Relaxed structures from a DFT study of these cases:
- Sn on Ga's site with added F near the interface of amorphous Al2O3 on amorphous InGaZnO4
- Sn on Ga's site near the interface of amorphous Al2O3 on amorphous InGaZnO4

They can include metastable forms and reference structures, such as a clean host or a free molecule. Learned potentials proposed many of the starting structures, and made any amorphous part.

A periodic cell (Al52FGa19In20O158SnZn20, charge +1, net moment 1 μB), relaxed in r2SCAN:
271
Lattice="11 0 0 0 11 0 0 0 25.6374" pbc="T T T"
O 7.593 9.478 0.225
O 0.305 9.916 0.245
Ga 8.325 3.76 0.317
In 2.598 3.947 0.495
Zn 7.001 0.258 0.707
Zn 3.589 0.536 0.7
O 5.729 7.179 0.665
In 9.432 9.093 1.046
Ga 5.714 5.293 1.076
O 8.996 5.331 1.111
In 3.605 7.509 1.076
O 5.869 3.231 1.174
In 10.974 6.147 1.201
O 1.419 7.719 1.154
O 3.86 5.379 1.335
O 9.107 2.661 1.605
Zn 0.006 2.898 1.637
O 3.354 9.812 1.608
O 0.435 0.976 1.749
O 3.11 2.206 1.651
Zn 1.478 9.645 1.85
O 0.95 4.462 2.198
O 5.826 0.288 2.359
O 8.777 10.639 2.418
O 9.631 7.567 2.547
Ga 5.781 2.123 2.568
O 6.401 5.555 2.868
Zn 8.452 5.831 2.956
Ga 10.35 0.325 3.063
O 4.3 7.693 3.088
Ga 2.836 2.035 3.439
Zn 8.842 2.899 3.492
O 0.372 9.743 3.484
In 4.265 9.877 3.501
O 0.997 6.707 3.714
O 7.151 2.111 3.811
O 4.586 2.701 3.888
Zn 4.955 4.715 3.945
Ga 1.309 4.863 3.989
Ga 10.714 8.006 3.988
In 7.356 10.929 4.093
O 2.921 0.379 4.177
Zn 2.834 7.116 4.208
O 9.362 4.556 4.26
In 6.035 7.324 4.277
O 1.635 2.996 4.401
O 10.092 1.488 4.468
O 6.014 9.392 4.481
O 3.176 5.197 4.566
O 7.934 6.894 4.979
Zn 1.583 10.227 4.996
O 2.897 8.827 5.078
O 8.753 10.047 5.416
Ga 5.708 2.444 5.481
O 6.144 4.256 5.516
Zn 0.111 2.954 5.679
O 10.655 8.15 5.803
O 6.609 0.93 5.927
O 0.825 4.895 5.908
In 8.258 4.985 5.946
O 5.044 6.821 6.095
In 9.721 0.554 6.42
In 2.777 4.055 6.383
O 4.134 2.341 6.582
In 8.644 8.233 6.561
Zn 0.249 6.51 6.739
O 0.776 10.779 6.675
In 3.811 8.257 6.871
Zn 2.713 0.943 7.03
O 9.713 2.626 7.044
O 1.484 2.548 7.231
O 4.101 10.391 7.196
Zn 5.619 5.371 7.318
O 9.368 6.289 7.381
O 1.709 7.652 7.574
In 6.316 10.809 7.598
O 7.017 8.807 7.733
O 7.401 4.394 7.764
Ga 0.75 9.256 7.754
O 3.971 4.509 8.05
O 8.412 0.401 8.089
In 8.03 2.519 8.484
Ga 4.391 2.694 8.546
O 10.082 9.036 8.582
O 6.041 1.855 8.666
In 0.172 3.05 8.806
Zn 8.453 5.502 9.008
O 4.142 8.306 8.973
O 3.299 1.146 9.086
Ga 3.831 10.204 9.076
O 5.926 6.094 9.205
O 1.902 9.792 9.193
O 10.895 1.159 9.642
Zn 2.211 7.712 9.576
In 6.27 8.139 9.564
O 9.348 3.778 9.674
O 5.644 10.359 9.672
In 9.346 10.859 9.899
Zn 1.609 0.527 10.01
Ga 9.966 7.871 10.088
O 1.547 3.847 10.161
Ga 4.67 5.269 10.246
O 8.299 7.054 10.194
O 0.484 6.92 10.335
O 4.462 3.415 10.362
Zn 6.087 1.085 10.56
O 8.02 1.383 10.571
O 3.169 6.388 10.683
Ga 2.864 2.996 11.224
O 9.786 9.349 11.259
In 1.345 5.442 11.582
O 2.3 1.274 11.706
In 9.002 2.818 11.678
O 5.851 8.409 11.717
O 3.052 9.21 11.659
O 5.398 5.872 11.947
Zn 7.447 6.279 11.927
Ga 4.18 7.525 11.864
O 5.149 1.263 12.219
Zn 3.839 10.898 12.218
O 10.885 3.195 12.38
O 8.17 4.583 12.412
O 2.808 4.209 12.585
O 10.177 1.039 12.781
Ga 9.777 8.87 13.042
Ga 0.998 1.189 13.055
O 8.2 7.815 13.127
Zn 4.426 4.833 13.389
O 3.307 7.271 13.442
O 0.496 8.105 13.353
Ga 2.224 8.918 13.355
O 0.365 5.437 13.458
Sn 6.475 8.747 13.623
Ga 5.995 1.901 13.697
O 7.843 2.158 13.651
F 4.651 9.765 13.668
O 1.665 10.676 13.865
O 5.911 3.745 14
Al 7.76 4.042 14.048
Al 0.062 3.83 14.139
O 6.947 10.533 14.207
O 1.094 2.402 14.367
O 9.654 9.916 14.52
Al 0.554 6.777 14.556
In 9.268 1.009 14.824
O 9.415 3.693 14.879
O 7.48 5.563 15.021
O 5.725 7.642 15.203
O 2.85 8.991 15.201
O 4.18 5.638 15.334
Al 3.601 7.394 15.31
O 5.447 1.443 15.448
O 1.942 6.566 15.561
O 10.183 7.168 15.561
Al 1.916 10.368 15.676
Al 5.864 5.66 15.835
Al 6.373 10.983 15.818
O 3.121 3.323 15.861
O 0.682 4.195 15.998
Al 9.865 8.941 15.987
Al 1.442 2.44 16.124
Al 2.484 4.95 16.073
Al 8.617 6.47 16.088
O 2.278 0.919 16.334
O 8.228 8.261 16.342
O 8.014 0.264 16.413
O 0.423 9.678 16.438
O 10.567 1.829 16.49
Al 4.655 2.727 16.453
Al 9.828 3.512 16.698
O 5.786 4.091 16.806
O 5.554 9.739 16.763
Al 6.563 8.23 16.926
O 8.952 5.103 17.197
O 8.107 2.771 17.3
O 6.722 6.404 17.328
O 3.959 7.603 17.279
Al 7.319 4.283 17.655
O 2.751 10.11 17.743
O 2.518 5.185 17.836
Al 4.215 9.258 17.839
Al 7.98 1.149 17.923
O 4.325 1.896 17.959
O 1.579 2.558 18.073
Al 0.995 9.56 18.14
Al 2.666 0.997 18.18
Al 2.757 6.835 18.361
O 10.364 3.494 18.514
O 1.392 7.9 18.547
O 6.512 0.506 18.667
Al 10.942 1.776 18.706
Al 1.193 4.28 18.689
O 6.777 8.491 18.706
O 10.245 9.086 18.687
O 0.919 0.2 18.871
O 9.384 0.839 18.903
O 0.155 5.719 18.935
Al 9.494 5.026 19.241
Al 7.239 6.78 19.153
O 7.498 4.729 19.347
O 8.975 6.81 19.326
Al 10.729 7.418 19.312
Al 5.137 1.483 19.508
O 4.585 9.31 19.634
Al 9.519 10.29 19.739
Al 6.408 9.939 19.818
O 3.366 0.855 19.925
O 3.487 6.713 19.962
O 5.976 6.372 20.337
O 1.933 4.226 20.371
O 0.505 1.917 20.489
O 6.024 2.778 20.469
O 8.014 10.151 20.545
Al 1.013 0.195 20.768
Al 6.182 4.607 20.799
Al 4.875 7.742 20.753
O 5.599 0.322 20.902
O 2.08 9.733 20.868
O 9.8 4.688 20.971
O 0.133 7.453 21.039
Al 3.781 10.426 20.977
Al 2.989 5.464 21.094
O 10.475 10.39 21.159
Al 1.354 2.994 21.519
O 6.235 8.746 21.473
O 4.422 4.562 21.65
Al 6.63 1.634 21.841
Al 0.092 5.764 21.848
Al 1.683 8.161 21.803
O 3.649 8.249 22.013
O 1.868 6.276 22.186
Al 7.615 9.593 22.173
O 8.293 2.328 22.27
O 7.214 4.85 22.309
Al 8.889 4.178 22.409
O 2.744 2.448 22.528
O 1.05 0.464 22.58
O 0.496 3.988 22.663
O 3.902 10.914 22.785
Al 4.188 3.366 22.936
Al 10.643 10.241 22.926
O 7.015 0.086 23.032
O 9.089 9.069 23.029
O 5.646 2.385 23.145
O 9.82 5.923 23.123
Al 2.521 0.851 23.341
O 0.795 8.847 23.303
O 5.05 6.429 23.606
Al 4.175 7.903 23.643
Al 6.607 5.755 23.716
Al 9.311 7.449 23.788
Al 5.381 10.819 23.772
Al 8.736 1.718 23.893
O 10.031 0.534 24.219
O 9.345 3.536 24.217
O 7.607 7.157 24.205
O 5.388 9.111 24.264
Al 0.126 3.956 24.351
O 4.099 3.482 24.7
O 2.857 8.038 24.776
O 2.188 0.54 25
Al 5.746 2.635 25.033
Al 1.074 8.385 25.034
O 6.729 4.607 25.104
O 7.532 1.95 25.197
O 1.019 5.166 25.242
Al 6.587 8.214 25.214
O 5.23 0.807 25.253
O 10.296 7.657 25.254
O 0.625 2.591 25.354
Al 0.48 0.754 25.516

A periodic cell (Al52FGa19In20O158SnZn20), relaxed in r2SCAN:
271
Lattice="11 0 0 0 11 0 0 0 25.6374" pbc="T T T"
O 7.603 9.487 0.217
O 0.312 9.934 0.249
Ga 8.337 3.758 0.302
In 2.599 3.963 0.477
Zn 6.993 0.256 0.719
Zn 3.581 0.556 0.698
O 5.751 7.184 0.671
In 9.441 9.113 1.043
Ga 5.719 5.296 1.076
O 9.011 5.338 1.071
In 3.619 7.523 1.071
O 1.431 7.737 1.142
O 5.863 3.232 1.178
In 10.983 6.167 1.174
O 3.865 5.393 1.316
O 3.085 2.225 1.63
O 9.109 2.678 1.607
Zn 0.009 2.914 1.631
O 3.366 9.819 1.589
O 0.423 0.993 1.74
Zn 1.491 9.66 1.851
O 0.948 4.487 2.171
O 5.823 0.295 2.361
O 8.774 10.638 2.434
O 9.62 7.567 2.526
Ga 5.806 2.13 2.58
O 6.415 5.558 2.866
Zn 8.457 5.83 2.911
Ga 10.347 0.341 3.062
O 4.317 7.705 3.078
Ga 2.828 2.061 3.423
Zn 8.846 2.91 3.498
O 0.365 9.753 3.464
In 4.284 9.899 3.483
O 1.011 6.747 3.674
O 7.173 2.1 3.816
O 4.583 2.712 3.866
Zn 4.968 4.721 3.957
Ga 1.321 4.903 3.951
Ga 10.698 8.013 3.967
O 2.901 0.388 4.113
In 7.358 10.94 4.131
O 9.341 4.589 4.237
Zn 2.841 7.152 4.203
In 6.046 7.33 4.275
O 1.626 3.034 4.373
O 10.1 1.504 4.466
O 3.183 5.232 4.535
O 6.022 9.392 4.473
O 7.931 6.949 5.019
Zn 1.589 10.229 4.967
O 2.936 8.864 5.058
Ga 5.642 2.443 5.503
O 6.132 4.24 5.517
O 8.745 10.101 5.482
Zn 0.068 3.029 5.647
O 0.807 4.958 5.847
O 10.637 8.185 5.765
O 6.482 0.892 5.904
In 8.244 5.025 5.931
O 5.071 6.839 6.11
In 2.738 4.098 6.347
In 9.744 0.612 6.456
O 4.035 2.357 6.53
In 8.644 8.29 6.628
Zn 0.241 6.564 6.701
O 0.819 10.821 6.653
In 3.868 8.314 6.856
Zn 2.616 0.987 7.02
O 9.636 2.701 6.981
O 1.401 2.63 7.189
O 4.091 10.424 7.217
Zn 5.6 5.405 7.374
O 9.38 6.319 7.365
O 1.734 7.712 7.489
In 6.258 10.85 7.654
O 7.383 4.48 7.753
Ga 0.772 9.306 7.751
O 7.024 8.866 7.892
O 3.933 4.532 8.001
O 8.329 0.481 8.053
In 7.993 2.6 8.447
Ga 4.281 2.737 8.508
O 10.069 9.068 8.46
O 5.973 1.951 8.566
In 0.158 3.113 8.813
O 3.191 1.208 9.003
Zn 8.482 5.535 8.991
O 4.157 8.354 8.963
Ga 3.761 10.251 9.093
O 1.874 9.792 9.243
O 5.93 6.064 9.294
O 10.829 1.139 9.423
Zn 2.23 7.614 9.435
O 9.336 3.821 9.657
In 6.232 8.098 9.684
O 5.491 10.517 9.81
In 9.221 10.96 9.864
Zn 1.529 0.555 10.005
Ga 9.998 7.966 10.017
O 1.536 3.925 10.12
O 0.482 6.981 10.246
O 8.401 7.03 10.21
O 4.429 3.384 10.377
Ga 4.69 5.253 10.364
Zn 5.939 1.421 10.494
O 7.921 1.528 10.509
O 3.138 6.32 10.52
O 9.581 9.412 11.116
Ga 2.764 2.996 11.228
O 2.113 1.335 11.626
In 1.343 5.515 11.583
In 9.012 2.818 11.669
O 5.914 8.569 11.754
O 3.302 9.216 11.787
Ga 3.872 7.368 11.984
Zn 4.902 10.309 11.982
O 5.126 5.945 12.085
Zn 8.311 6.342 12.054
O 5.146 1.18 12.21
O 10.864 3.061 12.364
O 8.152 4.554 12.454
O 2.729 4.171 12.622
O 10.059 0.508 12.77
Ga 0.782 1.298 12.922
O 2.267 7.091 12.972
Ga 9.835 9.574 12.973
O 8.419 7.896 13.155
Ga 2.06 9.135 13.175
O 0.285 8.469 13.297
O 0.147 5.467 13.352
Zn 4.335 4.758 13.488
O 7.806 2.096 13.637
Ga 5.93 1.887 13.674
Sn 6.602 8.404 13.673
F 4.54 7.861 13.794
O 1.529 10.801 13.836
O 5.883 3.713 13.972
Al 10.983 3.834 14.038
Al 7.712 3.985 14.084
O 6.232 10.275 14.101
Al 0.685 6.918 14.192
O 0.889 2.34 14.412
O 9.316 9.941 14.708
In 9.288 1.067 14.879
O 9.379 3.608 14.896
O 2.866 9.069 14.99
O 7.532 5.496 15.088
O 4.225 5.784 15.287
O 5.312 1.439 15.402
O 10.307 7.125 15.357
Al 3.484 7.457 15.397
O 1.9 6.598 15.477
O 6.169 7.591 15.459
Al 1.888 10.425 15.559
Al 6.174 10.93 15.746
O 3.088 3.395 15.796
Al 5.899 5.776 15.915
Al 9.968 8.824 15.886
O 0.638 4.199 15.998
Al 8.825 6.404 15.997
Al 1.417 2.454 16.104
Al 2.352 4.985 16.054
O 7.784 0.384 16.286
O 2.272 0.933 16.314
Al 4.624 2.781 16.421
O 0.472 9.638 16.384
O 10.543 1.822 16.595
O 8.489 8.101 16.588
Al 9.823 3.528 16.727
O 5.768 4.128 16.78
O 5.613 9.68 16.856
Al 6.791 8.23 17.048
O 9.01 5.133 17.228
O 3.861 7.634 17.238
O 8.086 2.833 17.333
O 6.691 6.343 17.522
Al 7.303 4.379 17.666
O 2.786 10.119 17.734
O 2.482 5.203 17.81
Al 7.91 1.171 17.856
O 4.323 1.935 17.936
Al 4.236 9.246 17.865
O 1.59 2.568 18.048
Al 2.67 1.002 18.149
Al 1.006 9.562 18.106
Al 2.735 6.83 18.379
O 10.381 3.506 18.539
Al 10.917 1.759 18.631
O 1.398 7.912 18.569
O 6.498 0.514 18.698
Al 1.193 4.266 18.702
O 10.285 9.098 18.734
O 0.926 0.203 18.836
O 9.34 0.812 18.821
O 6.874 8.502 18.811
O 0.187 5.726 19.008
Al 7.281 6.764 19.244
Al 9.517 5.021 19.28
O 7.533 4.711 19.401
O 9.009 6.796 19.438
Al 10.737 7.436 19.356
Al 5.129 1.498 19.493
O 4.609 9.292 19.651
Al 9.504 10.307 19.728
O 3.379 0.856 19.899
O 3.527 6.696 19.947
Al 6.422 9.965 19.851
O 1.978 4.202 20.361
O 6.007 6.375 20.419
O 0.507 1.918 20.451
O 6.013 2.778 20.479
O 8.018 10.217 20.59
Al 1.012 0.201 20.736
Al 6.204 4.598 20.817
Al 4.9 7.745 20.776
O 5.582 0.329 20.923
O 2.094 9.747 20.873
O 9.827 4.662 21.005
Al 3.791 10.441 20.972
Al 3.012 5.455 21.088
O 0.146 7.471 21.082
O 10.473 10.412 21.146
Al 1.365 2.974 21.5
O 6.245 8.768 21.512
O 4.441 4.565 21.666
Al 6.626 1.63 21.835
Al 1.7 8.17 21.811
Al 0.114 5.759 21.857
O 3.656 8.238 22.016
O 1.893 6.271 22.173
Al 7.632 9.608 22.196
O 8.29 2.314 22.262
O 7.23 4.833 22.333
Al 8.892 4.147 22.413
O 2.766 2.432 22.507
O 1.05 0.489 22.558
O 0.544 3.981 22.662
O 3.902 10.902 22.794
Al 4.197 3.357 22.932
Al 10.656 10.256 22.91
O 9.111 9.073 23.031
O 7.029 0.098 23.06
O 9.858 5.918 23.149
O 5.653 2.377 23.151
Al 2.521 0.848 23.331
O 0.821 8.877 23.306
O 5.069 6.441 23.625
Al 4.188 7.91 23.646
Al 6.622 5.758 23.723
Al 9.332 7.451 23.784
Al 5.384 10.825 23.777
Al 8.719 1.694 23.884
O 10.034 0.535 24.213
O 9.351 3.523 24.199
O 7.626 7.161 24.203
Al 0.129 3.967 24.336
O 5.396 9.118 24.276
O 4.104 3.484 24.694
O 2.868 8.047 24.772
O 2.183 0.549 24.99
Al 5.747 2.636 25.039
Al 1.088 8.41 25.033
O 6.735 4.608 25.109
O 7.535 1.953 25.202
O 1.029 5.178 25.222
O 10.311 7.679 25.25
Al 6.6 8.215 25.212
O 5.229 0.811 25.259
O 0.621 2.604 25.348
Al 0.477 0.77 25.512

A periodic cell (Al52FGa19In20O158SnZn20), relaxed in r2SCAN:
271
Lattice="11 0 0 0 11 0 0 0 25.6374" pbc="T T T"
O 7.602 9.49 0.242
Ga 8.307 3.747 0.329
O 0.299 9.927 0.26
In 2.587 3.955 0.505
Zn 6.945 0.254 0.681
Zn 3.592 0.533 0.697
O 5.735 7.185 0.664
Ga 5.714 5.301 1.093
O 8.998 5.32 1.091
In 3.608 7.519 1.079
O 1.418 7.722 1.135
In 9.434 9.099 1.091
O 5.889 3.231 1.187
In 10.972 6.15 1.175
O 3.859 5.392 1.325
O 3.112 2.205 1.63
O 9.082 2.652 1.623
O 3.374 9.796 1.592
Zn 10.982 2.892 1.655
O 0.423 0.976 1.77
Zn 1.5 9.642 1.848
O 0.944 4.464 2.166
O 5.803 0.284 2.313
O 8.827 10.578 2.534
Ga 5.822 2.1 2.574
O 9.657 7.528 2.55
O 6.425 5.55 2.878
Zn 8.473 5.787 2.95
Ga 10.403 0.305 3.134
O 4.358 7.696 3.084
Ga 2.873 2.017 3.423
Zn 8.86 2.839 3.533
O 0.418 9.707 3.486
In 4.343 9.879 3.473
O 1.077 6.702 3.674
O 7.168 2.046 3.839
O 4.619 2.683 3.878
Zn 5.014 4.692 3.99
Ga 1.347 4.856 3.952
Ga 10.761 7.957 3.98
O 2.954 0.348 4.137
Zn 2.906 7.103 4.224
In 7.474 10.918 4.237
O 1.641 2.983 4.331
O 9.347 4.53 4.253
In 6.091 7.324 4.301
O 6.101 9.39 4.439
O 10.09 1.444 4.537
O 3.214 5.174 4.543
Zn 1.645 10.164 4.98
O 7.968 6.902 5.053
O 2.991 8.807 5.095
Ga 5.723 2.392 5.498
O 6.186 4.199 5.541
Zn 0.085 2.909 5.609
O 8.818 10.09 5.644
O 0.825 4.87 5.846
O 10.707 8.099 5.779
O 6.617 0.893 5.991
In 8.29 4.97 5.971
O 5.083 6.779 6.098
In 2.768 4.022 6.333
O 4.106 2.301 6.521
In 9.831 0.521 6.733
Zn 0.305 6.478 6.733
In 8.72 8.227 6.675
O 0.887 10.712 6.673
In 3.878 8.225 6.904
Zn 2.697 0.894 6.982
O 9.673 2.64 7.035
O 1.456 2.518 7.114
O 4.177 10.354 7.223
Zn 5.633 5.335 7.351
O 9.435 6.234 7.384
O 1.786 7.584 7.579
In 6.359 10.819 7.72
O 7.421 4.428 7.808
O 7.006 8.802 7.822
Ga 0.803 9.179 7.751
O 3.954 4.47 8.009
O 8.393 0.393 8.329
O 10.113 8.881 8.445
In 8.037 2.553 8.524
Ga 4.33 2.668 8.482
O 6.01 1.885 8.595
In 0.221 3.056 8.73
O 3.234 1.152 8.987
Zn 8.553 5.493 9.02
O 4.167 8.292 9.008
Ga 3.788 10.193 9.072
O 10.891 1.026 9.201
O 5.872 6.048 9.247
O 1.899 9.739 9.212
Zn 2.212 7.634 9.621
In 6.257 8.076 9.612
O 9.465 3.817 9.658
Zn 1.558 0.521 9.942
O 5.493 10.466 9.877
O 1.635 3.848 10.019
Ga 9.953 7.883 10.032
O 8.282 7.03 10.199
In 9.356 0.152 10.298
Ga 4.639 5.213 10.289
O 4.489 3.338 10.359
O 0.445 6.89 10.361
Zn 5.98 1.442 10.543
O 7.915 1.709 10.605
O 3.136 6.297 10.721
Ga 2.832 2.964 11.184
O 9.696 9.315 11.209
O 2.171 1.305 11.585
In 1.159 5.28 11.594
O 3.121 9.131 11.604
In 9.169 2.952 11.706
O 5.811 8.43 11.778
Zn 4.565 10.415 11.831
Zn 7.47 6.288 11.944
Ga 4.134 7.408 11.92
O 5.385 5.852 12
O 10.118 0.918 12.205
O 5.209 1.161 12.258
O 0.025 3.507 12.322
O 8.163 4.607 12.463
O 2.792 4.142 12.579
Ga 0.834 1.21 12.849
Ga 9.795 8.942 13.014
O 8.218 7.832 13.166
Ga 2.257 9.048 13.282
Zn 4.41 4.706 13.403
O 0.5 8.222 13.354
O 3.235 7.324 13.492
O 0.425 5.564 13.579
Ga 6.081 1.78 13.721
O 7.941 2.141 13.746
Sn 6.495 8.713 13.706
F 4.654 9.684 13.705
O 1.507 10.727 13.775
O 5.921 3.645 13.972
Al 0.012 3.924 14.111
Al 7.727 4.037 14.079
O 6.906 10.534 14.252
O 0.551 2.174 14.395
O 9.606 9.998 14.5
Al 0.598 6.933 14.587
In 9.377 1.075 14.889
O 9.382 3.826 14.924
O 7.404 5.583 15.036
O 2.777 9.077 15.192
O 4.12 5.65 15.307
Al 3.531 7.454 15.319
O 5.68 7.634 15.256
O 5.474 1.44 15.49
Al 1.776 10.442 15.54
O 10.171 7.266 15.557
O 1.913 6.638 15.678
O 3.061 3.3 15.761
O 0.699 4.181 15.925
Al 5.79 5.717 15.857
Al 6.396 10.992 15.884
Al 2.455 4.96 16.039
Al 8.627 6.493 16.009
Al 9.783 9.016 15.983
Al 1.341 2.442 16.094
O 2.183 0.931 16.306
O 8.156 8.264 16.307
Al 4.615 2.739 16.405
O 0.349 9.759 16.42
O 8.051 0.281 16.453
O 10.497 1.889 16.643
Al 9.756 3.58 16.73
O 5.721 4.121 16.79
O 5.541 9.748 16.791
Al 6.513 8.22 16.965
O 8.918 5.188 17.203
O 8.05 2.852 17.316
O 3.921 7.651 17.273
O 6.634 6.402 17.388
Al 7.252 4.381 17.65
O 2.501 5.186 17.816
Al 4.168 9.305 17.836
O 2.726 10.179 17.804
Al 7.955 1.22 17.934
O 4.273 1.934 17.93
O 1.549 2.596 18.059
Al 0.967 9.619 18.106
Al 2.622 1.037 18.162
Al 2.7 6.859 18.322
O 10.34 3.571 18.525
O 1.357 7.957 18.52
O 6.475 0.554 18.643
Al 10.895 1.827 18.68
Al 1.177 4.31 18.695
O 6.768 8.513 18.728
O 10.205 9.136 18.671
O 0.859 0.242 18.868
O 0.153 5.773 18.944
O 9.329 0.916 18.954
Al 7.221 6.806 19.186
Al 9.479 5.084 19.251
Al 10.71 7.475 19.309
O 7.474 4.782 19.358
O 8.959 6.857 19.357
Al 5.099 1.534 19.483
O 4.565 9.35 19.633
Al 9.495 10.344 19.735
Al 6.382 9.978 19.811
O 3.333 0.92 19.922
O 3.449 6.747 19.931
O 1.92 4.253 20.369
O 5.945 6.409 20.363
O 0.48 1.96 20.479
O 5.999 2.819 20.454
O 7.988 10.185 20.538
Al 4.84 7.783 20.74
Al 0.984 0.236 20.756
Al 6.159 4.643 20.808
O 5.571 0.368 20.882
O 2.067 9.778 20.872
O 9.784 4.728 20.974
O 0.121 7.5 21.037
Al 3.758 10.489 20.954
Al 2.969 5.502 21.08
O 10.451 10.42 21.158
Al 1.338 3.021 21.516
O 6.202 8.789 21.474
O 4.397 4.596 21.65
Al 6.609 1.67 21.827
Al 0.074 5.802 21.846
Al 1.671 8.197 21.801
O 3.622 8.248 22.015
O 1.844 6.3 22.178
Al 7.597 9.619 22.163
O 8.277 2.352 22.261
O 7.202 4.874 22.314
Al 8.88 4.204 22.412
O 2.726 2.477 22.535
O 1.028 0.503 22.573
O 0.469 4.005 22.66
O 3.882 10.937 22.771
Al 4.169 3.4 22.94
Al 10.627 10.269 22.924
O 6.993 0.113 23.016
O 9.068 9.092 23.022
O 5.634 2.426 23.133
O 9.804 5.956 23.121
Al 2.501 0.873 23.34
O 0.783 8.88 23.304
O 5.039 6.441 23.616
Al 4.167 7.915 23.642
Al 6.596 5.771 23.728
Al 9.296 7.479 23.792
Al 5.363 10.832 23.751
Al 8.725 1.736 23.883
O 10.015 0.546 24.219
O 9.332 3.548 24.212
O 7.596 7.175 24.209
O 5.385 9.128 24.265
Al 0.116 3.952 24.351
O 4.089 3.501 24.705
O 2.852 8.06 24.772
O 2.174 0.546 24.998
Al 5.737 2.66 25.03
Al 1.068 8.406 25.033
O 6.714 4.611 25.105
O 5.212 0.827 25.223
O 7.52 1.958 25.186
O 1.019 5.168 25.221
Al 6.585 8.233 25.223
O 10.284 7.681 25.256
O 0.6 2.591 25.363
Al 0.469 0.759 25.534
